Relaxed structures: I4/mmm Sr2ZnN2(001) on Fm-3m GeTe(100)

5 cells of Sr2ZnN2(001) on 4 of GeTe(100), with [120] along [011]; the film is strained by −2.1% and −2.1% in the plane and +1.1% along its normal. The learned potential PET-MAD placed the film on the substrate, for up to three pairs of terminations. DFT then relaxed up to 6 Å on each side of the interface, with the rest of the substrate held and the rest of the film rigid, and the same atoms of each slab alone.

The interface (32 Ge, 40 N, 40 Sr, 32 Te and 20 Zn atoms), relaxed in r2SCAN+rVV10:
164
Lattice="8.4071 0 0 0 8.4071 0 0 0 61.44" pbc="T T F"
Te 0.001 4.084 6.879
Te 4.204 4.084 6.879
Te 0.001 8.287 6.879
Te 4.204 8.287 6.879
Ge 2.103 2.269 7.051
Ge 6.306 2.269 7.051
Ge 2.103 6.472 7.051
Ge 6.306 6.472 7.051
Ge 4.2 0.091 9.714
Ge 8.403 0.091 9.714
Ge 4.2 4.295 9.714
Ge 8.403 4.295 9.714
Te 2.103 2.001 9.833
Te 6.306 2.001 9.833
Te 2.103 6.205 9.833
Te 6.306 6.205 9.833
Te 0 0 12.856
Te 4.204 0 12.856
Ge 2.102 2.102 12.856
Ge 6.305 2.102 12.856
Te 0 4.204 12.856
Te 4.204 4.204 12.856
Ge 2.102 6.305 12.856
Ge 6.305 6.305 12.856
Ge 0 0 15.828
Ge 4.204 0 15.828
Te 2.102 2.102 15.828
Te 6.305 2.102 15.828
Ge 0 4.204 15.828
Ge 4.204 4.204 15.828
Te 2.102 6.305 15.828
Te 6.305 6.305 15.828
Te 0 0 18.8
Te 4.204 0 18.8
Ge 2.102 2.102 18.8
Ge 6.305 2.102 18.8
Te 0 4.204 18.8
Te 4.204 4.204 18.8
Ge 2.102 6.305 18.8
Ge 6.305 6.305 18.8
Ge 0 0 21.773
Ge 4.204 0 21.773
Te 2.102 2.102 21.773
Te 6.305 2.102 21.773
Ge 0 4.204 21.773
Ge 4.204 4.204 21.773
Te 2.102 6.305 21.773
Te 6.305 6.305 21.773
Ge 2.096 6.206 24.724
Te 4.201 0.038 24.789
Te 8.401 0.036 24.809
Ge 2.096 2.007 24.765
Te 4.204 4.238 24.772
Te 8.403 4.235 24.791
Ge 6.306 6.214 24.763
Ge 6.309 2.005 24.867
Ge 4.234 4.15 27.518
Ge 4.13 8.315 27.534
Ge 0.061 4.078 27.554
Ge 8.384 8.238 27.572
Te 2.117 2.182 27.731
Te 2.094 6.36 27.652
Te 6.282 6.386 27.73
Te 6.304 2.178 27.761
Sr 0.399 1.462 30.824
Sr 7.096 4.82 30.837
Sr 5.457 8.171 30.836
Sr 3.743 3.106 30.858
Sr 2.076 6.487 30.974
N 2.923 0.609 31.311
N 6.275 2.289 31.321
N 1.222 3.959 31.303
N 4.602 5.643 31.314
N 7.953 7.342 31.296
Zn 2.923 0.61 33.112
Zn 6.276 2.292 33.12
Zn 1.211 3.963 33.106
Zn 4.599 5.643 33.115
Zn 7.952 7.351 33.1
N 2.91 0.611 34.94
N 6.272 2.293 34.949
N 1.226 3.974 34.935
N 4.59 5.655 34.943
N 7.954 7.338 34.929
Sr 0.387 1.451 35.108
Sr 3.75 3.133 35.11
Sr 7.113 4.815 35.109
Sr 2.068 6.495 35.118
Sr 5.432 8.178 35.109
Sr 2.909 0.612 37.489
Sr 6.272 2.293 37.489
Sr 1.228 3.974 37.489
Sr 4.59 5.656 37.489
Sr 7.953 7.337 37.489
N 0.386 1.451 37.707
N 3.749 3.132 37.707
N 7.112 4.814 37.707
N 2.067 6.495 37.707
N 5.43 8.177 37.707
Zn 0.387 1.452 39.534
Zn 3.749 3.134 39.534
Zn 7.112 4.815 39.534
Zn 2.068 6.497 39.534
Zn 5.431 8.178 39.534
N 0.388 1.451 41.362
N 3.75 3.133 41.362
N 7.113 4.814 41.362
N 2.069 6.496 41.362
N 5.432 8.177 41.362
Sr 2.91 0.612 41.577
Sr 6.273 2.293 41.577
Sr 1.228 3.975 41.577
Sr 4.591 5.656 41.577
Sr 7.954 7.338 41.577
Sr 0.387 1.452 43.954
Sr 3.75 3.134 43.954
Sr 7.113 4.815 43.954
Sr 2.068 6.497 43.954
Sr 5.431 8.178 43.954
N 2.908 0.61 44.171
N 6.271 2.292 44.171
N 1.227 3.973 44.171
N 4.59 5.654 44.171
N 7.952 7.336 44.171
Zn 2.909 0.612 45.999
Zn 6.271 2.293 45.999
Zn 1.227 3.974 45.999
Zn 4.59 5.656 45.999
Zn 7.953 7.337 45.999
N 2.91 0.611 47.826
N 6.272 2.292 47.826
N 1.228 3.974 47.826
N 4.591 5.655 47.826
N 7.954 7.336 47.826
Sr 0.388 1.453 48.042
Sr 3.75 3.134 48.042
Sr 7.113 4.816 48.042
Sr 2.069 6.497 48.042
Sr 5.432 8.178 48.042
Sr 2.905 0.611 50.413
Sr 6.268 2.292 50.413
Sr 1.224 3.974 50.413
Sr 4.586 5.655 50.413
Sr 7.949 7.336 50.413
N 0.383 1.45 50.61
N 3.746 3.131 50.61
N 7.109 4.813 50.61
N 2.065 6.494 50.61
N 5.428 8.175 50.61
Zn 0.387 1.451 52.433
Zn 3.75 3.132 52.433
Zn 7.113 4.814 52.433
Zn 2.069 6.495 52.433
Zn 5.432 8.177 52.433
N 0.391 1.448 54.253
N 3.754 3.13 54.253
N 7.117 4.811 54.253
N 2.072 6.493 54.253
N 5.435 8.174 54.253
Sr 2.915 0.61 54.578
Sr 6.278 2.292 54.578
Sr 1.234 3.973 54.578
Sr 4.596 5.654 54.578
Sr 7.959 7.336 54.578

The strained slab of I4/mmm Sr2ZnN2(001) alone (40 N, 40 Sr and 20 Zn atoms), relaxed in r2SCAN+rVV10:
100
Lattice="8.4071 0 0 0 8.4071 0 0 0 38.4" pbc="T T F"
Sr 0.383 1.457 7.434
Sr 3.745 3.138 7.434
Sr 7.108 4.819 7.434
Sr 2.064 6.501 7.434
Sr 5.427 8.182 7.434
N 2.902 0.615 7.698
N 6.265 2.297 7.697
N 1.221 3.978 7.697
N 4.584 5.66 7.697
N 7.946 7.341 7.697
Zn 2.903 0.616 9.522
Zn 6.266 2.297 9.522
Zn 1.222 3.978 9.522
Zn 4.584 5.66 9.522
Zn 7.947 7.341 9.522
N 2.903 0.615 11.344
N 6.266 2.296 11.344
N 1.222 3.978 11.344
N 4.585 5.659 11.344
N 7.947 7.341 11.344
Sr 0.382 1.456 11.566
Sr 3.745 3.137 11.566
Sr 7.107 4.819 11.566
Sr 2.063 6.5 11.566
Sr 5.426 8.182 11.566
Sr 2.904 0.616 13.921
Sr 6.267 2.297 13.921
Sr 1.223 3.979 13.921
Sr 4.586 5.66 13.921
Sr 7.949 7.342 13.921
N 0.381 1.455 14.138
N 3.744 3.137 14.138
N 7.107 4.818 14.138
N 2.063 6.5 14.138
N 5.426 8.181 14.138
Zn 0.382 1.457 15.966
Zn 3.745 3.138 15.966
Zn 7.107 4.819 15.966
Zn 2.063 6.501 15.966
Zn 5.426 8.182 15.966
N 0.383 1.456 17.793
N 3.745 3.137 17.793
N 7.108 4.819 17.793
N 2.064 6.5 17.793
N 5.427 8.181 17.793
Sr 2.905 0.616 18.009
Sr 6.268 2.298 18.009
Sr 1.224 3.979 18.009
Sr 4.586 5.661 18.009
Sr 7.949 7.342 18.009
Sr 0.382 1.457 20.386
Sr 3.745 3.138 20.386
Sr 7.108 4.82 20.386
Sr 2.064 6.501 20.386
Sr 5.426 8.182 20.386
N 2.903 0.615 20.603
N 6.266 2.296 20.603
N 1.222 3.977 20.603
N 4.585 5.659 20.603
N 7.948 7.34 20.603
Zn 2.904 0.616 22.43
Zn 6.267 2.297 22.43
Zn 1.222 3.979 22.43
Zn 4.585 5.66 22.43
Zn 7.948 7.342 22.43
N 2.905 0.615 24.258
N 6.268 2.296 24.258
N 1.223 3.978 24.258
N 4.586 5.659 24.258
N 7.949 7.341 24.258
Sr 0.383 1.457 24.474
Sr 3.746 3.139 24.474
Sr 7.109 4.82 24.474
Sr 2.064 6.501 24.474
Sr 5.427 8.183 24.474
Sr 2.9 0.615 26.844
Sr 6.263 2.296 26.844
Sr 1.219 3.978 26.844
Sr 4.582 5.659 26.844
Sr 7.944 7.341 26.844
N 0.379 1.454 27.041
N 3.741 3.136 27.041
N 7.104 4.817 27.041
N 2.06 6.498 27.041
N 5.423 8.18 27.041
Zn 0.383 1.455 28.865
Zn 3.745 3.137 28.865
Zn 7.108 4.818 28.865
Zn 2.064 6.5 28.865
Zn 5.427 8.181 28.865
N 0.386 1.453 30.684
N 3.749 3.134 30.684
N 7.112 4.816 30.684
N 2.068 6.497 30.684
N 5.43 8.178 30.684
Sr 2.91 0.615 31.009
Sr 6.273 2.296 31.009
Sr 1.229 3.977 31.009
Sr 4.592 5.659 31.009
Sr 7.955 7.34 31.009
